Relaxed surfaces of MoBeO4 (P3121)

Miller indices refer to the conventional cell with roughly a = 5.3 Å, c = 11.6 Å. A slab's termination, or an adsorbate's site, needn't be the most stable one. Unless it was free, the lattice is the bulk crystal's, which may come from another functional.

A (11-24) slab (18 Be, 18 Mo and 72 O atoms), relaxed in r2SCAN with the first 48 atoms held:
108
Lattice="8.8878 0 0 0 15.2444 0 0 0 28.0108" pbc="T T F"
Mo 6.839 5.677 11.483
O 6.291 7.354 11.544
Be 6.83 13.303 11.479
O 7.611 9.681 11.643
O 6.27 14.827 11.572
O 7.705 2.073 11.763
O 3.894 3.85 12.466
O 1.183 2.958 12.568
O 1.276 10.7 12.571
O 3.779 11.511 12.559
Be 2.058 7.07 12.744
O 0.664 7.89 12.732
Mo 2.048 14.688 12.748
O 0.55 0.363 12.762
Mo 0 9.521 12.842
Be 0 1.892 12.85
O 7.041 12.744 12.982
O 7.062 5.108 13.132
Mo 2.396 3.95 13.38
O 1.847 5.626 13.441
Be 2.386 11.576 13.376
O 3.168 7.954 13.54
O 1.826 13.1 13.469
O 3.261 0.346 13.66
O 8.338 2.122 14.364
O 5.626 1.23 14.465
O 5.72 8.973 14.468
O 8.223 9.784 14.456
Be 6.502 5.343 14.641
O 5.108 6.163 14.629
Mo 6.492 12.961 14.645
Be 4.444 0.164 14.747
Mo 4.444 7.794 14.739
O 4.993 13.88 14.659
O 2.597 11.017 14.879
O 2.618 3.381 15.029
Mo 6.839 2.222 15.278
O 6.291 3.899 15.338
Be 6.83 9.848 15.273
O 7.611 6.226 15.437
O 6.27 11.373 15.366
O 7.705 13.863 15.557
O 3.894 0.395 16.261
O 1.276 7.246 16.365
O 3.779 8.057 16.353
O 1.183 14.748 16.362
Be 2.058 3.616 16.538
Mo 2.048 11.234 16.542
O 2.732 2.945 7.272
O 7.588 13.073 7.847
O 1.239 14.102 8.735
Mo 2.143 2.945 8.848
O 1.299 6.283 8.789
O 4.026 7.174 8.814
O 0.607 11.241 8.85
O 0.526 3.754 8.905
Mo 8.806 12.911 8.994
O 7.168 0.897 9.248
Be 0.364 5.194 9.332
Be 1.865 10.544 9.293
O 2.06 1.267 9.467
O 1.965 9.044 9.497
Mo 2.528 7.334 9.575
O 3.114 11.406 9.728
Be 1.999 15.023 9.682
O 3.232 3.9 9.888
O 8.321 5.582 10.524
O 8.17 13.127 10.643
O 5.002 2.128 10.709
O 5.616 4.721 10.719
O 5.66 12.419 10.67
Mo 6.519 1.167 10.791
Be 4.411 3.575 10.911
O 5.08 9.614 10.859
Mo 4.398 11.263 10.934
O 2.551 14.467 11.052
O 2.666 6.873 11.282
Be 6.327 8.861 11.3
O 0.615 4.435 16.482
O 0.575 12.146 16.548
Mo 8.869 6.047 16.634
O 7.032 9.237 16.733
Be 0.007 13.755 16.687
Be 2.308 8.274 16.785
O 7.048 1.648 16.941
Mo 2.39 0.529 17.205
O 1.859 2.243 17.279
O 3.107 4.593 17.315
O 1.821 9.628 17.287
O 3.275 12.129 17.441
Be 6.16 1.639 18.239
O 8.128 6.247 18.23
Be 4.626 11.936 18.2
O 8.317 13.883 18.158
O 5.149 2.772 18.387
Mo 6.617 9.616 18.427
O 5.564 5.679 18.535
O 5.037 10.476 18.461
O 5.537 13.094 18.468
Mo 4.332 4.356 18.586
Be 6.706 6.629 18.8
O 2.659 15.21 18.775
O 7.802 10.627 19.074
Mo 6.887 14.054 19.192
O 6.388 0.542 19.252
O 6.544 8.056 19.322
O 3.565 4.4 20.083
O 7.24 13.539 20.751

A (10-10) slab (9 Be, 9 Mo and 36 O atoms), relaxed in r2SCAN with the first 34 atoms held:
54
Lattice="5.1314 0 0 0 11.2724 0 0 0 31.2565" pbc="T T F"
O 0.775 3.068 11.734
O 0.817 8.796 11.849
O 4.016 1.281 12.367
O 3.937 6.826 12.461
O 2.985 4.447 13.01
O 2.865 9.992 13.031
Mo 1.383 3.757 13.233
Be 1.377 9.394 13.243
Mo 3.949 0 13.58
Be 3.943 5.636 13.57
O 0.299 5.038 13.781
O 0.42 10.583 13.802
O 1.45 2.477 14.446
O 1.371 8.204 14.352
O 3.382 6.234 14.964
O 3.34 0.689 15.079
Be 2.377 1.879 15.628
Mo 2.365 7.515 15.628
O 3.34 3.068 16.178
O 3.382 8.796 16.293
O 1.45 1.281 16.811
O 1.371 6.826 16.905
O 0.42 4.447 17.454
O 0.299 9.992 17.475
Mo 3.949 3.757 17.677
Be 3.943 9.394 17.686
Mo 1.383 0 18.024
Be 1.377 5.636 18.014
O 2.865 5.038 18.225
O 2.985 10.583 18.246
O 3.937 8.204 18.796
O 4.016 2.477 18.89
O 0.817 6.234 19.408
O 0.775 0.689 19.523
O 3.449 3.116 7.239
O 0.497 4.458 8.466
Mo 4.015 3.719 8.698
O 2.913 4.971 9.347
Be 1.412 5.291 9.392
O 4.105 2.373 9.914
O 3.931 8.186 9.971
O 0.839 6.202 10.457
Mo 4.931 7.512 11.153
Be 4.663 2.205 11.296
Be 4.663 1.552 19.96
Mo 4.931 7.518 20.103
O 0.839 8.828 20.799
O 4.105 1.384 21.342
O 3.931 6.843 21.285
Be 1.412 9.739 21.864
O 2.913 10.059 21.91
Mo 4.015 0.038 22.559
O 0.497 10.572 22.79
O 3.449 0.641 24.017

A (10-12) slab (9 Be, 9 Mo and 36 O atoms), relaxed in r2SCAN:
54
Lattice="5.1314 0 0 0 14.3548 0 0 0 26.2026" pbc="T T F"
O 3.48 2.279 7.376
O 3.754 5.361 8.849
Mo 4.047 1.834 8.896
O 4.117 0.002 8.978
O 1.596 7.278 9.004
O 0.541 2.492 9.159
Be 1.01 8.622 9.203
O 4.637 8.987 9.3
O 1.912 9.868 9.535
O 4.037 11.798 9.706
Be 4.697 13.236 9.745
Mo 2.548 5.972 9.855
Mo 3.568 10.148 10.094
O 2.962 2.415 10.186
Be 1.49 3.012 10.331
O 1.513 4.642 10.358
O 0.838 13.324 10.641
O 3.299 6.737 11.31
O 0.867 2.555 11.8
O 3.632 9.955 11.828
Mo 1.533 13.283 12.272
O 3.115 14.049 12.277
O 3.988 4.505 12.543
Be 3.989 6.097 12.589
O 1.759 11.582 12.705
O 0.403 6.649 12.805
Mo 4.979 3.15 13.101
Be 2.664 10.327 13.101
O 0.403 14.005 13.397
O 1.759 9.073 13.498
Be 3.989 0.203 13.614
O 3.988 1.795 13.66
O 3.115 6.606 13.925
Mo 1.533 7.371 13.931
O 0.867 3.745 14.402
O 3.632 10.699 14.375
O 3.299 13.918 14.893
O 0.838 7.331 15.562
O 1.513 1.657 15.845
Be 1.49 3.287 15.871
O 2.962 3.884 16.016
Mo 3.568 10.506 16.109
Mo 2.548 0.328 16.348
Be 4.697 7.418 16.457
O 4.037 8.856 16.497
O 1.912 10.786 16.668
O 4.637 11.667 16.902
O 0.541 3.808 17.044
Be 1.01 12.032 17
O 4.117 6.298 17.224
O 1.596 13.377 17.198
Mo 4.047 4.466 17.307
O 3.754 0.939 17.353
O 3.48 4.02 18.827

A (01-12) slab (9 Be, 9 Mo and 36 O atoms), relaxed in r2SCAN:
54
Lattice="5.1314 0 0 0 14.3548 0 0 0 25.9408" pbc="T T F"
O 1.498 1.411 7.369
O 1.256 11.112 8.248
Mo 1.379 1.381 9.05
O 0.816 5.59 9.142
O 3.202 12.951 9.152
O 3.028 7.502 9.334
O 0.291 0.058 9.527
Mo 2.286 11.489 9.531
O 0.711 2.983 9.614
Be 3.967 8.742 9.595
O 3.002 1.137 9.738
Be 0.087 4.313 9.729
O 0.332 8.358 9.751
O 3.438 10.102 9.83
Be 3.898 14.169 9.946
Mo 1.449 7.013 9.964
O 4.041 4.617 10.714
O 1.344 11.682 11.031
O 3.87 13.801 11.582
O 1.555 6.648 11.676
Mo 3.93 4.236 12.466
O 0.761 1.205 12.575
O 3.395 8.26 12.614
Be 1.343 11.496 12.588
O 2.815 2.922 12.749
O 0.386 10.16 12.915
O 0.386 3.796 13.026
Be 2.494 6.978 12.97
Mo 4.876 14.156 12.97
O 2.815 11.034 13.192
O 3.395 5.696 13.327
Be 1.343 2.46 13.353
O 0.761 12.751 13.366
Mo 3.93 9.721 13.475
O 1.555 7.309 14.265
O 3.87 0.155 14.359
O 1.344 2.275 14.909
O 4.041 9.34 15.227
Mo 1.449 6.943 15.977
Be 3.898 14.142 15.994
O 3.438 3.855 16.111
O 0.332 5.599 16.189
Be 0.087 9.644 16.212
O 3.002 12.819 16.203
Be 3.967 5.215 16.346
O 0.711 10.974 16.327
Mo 2.286 2.468 16.409
O 0.291 13.898 16.414
O 3.028 6.455 16.607
O 3.202 1.005 16.789
O 0.816 8.366 16.799
Mo 1.379 12.575 16.891
O 1.256 2.844 17.693
O 1.498 12.545 18.571
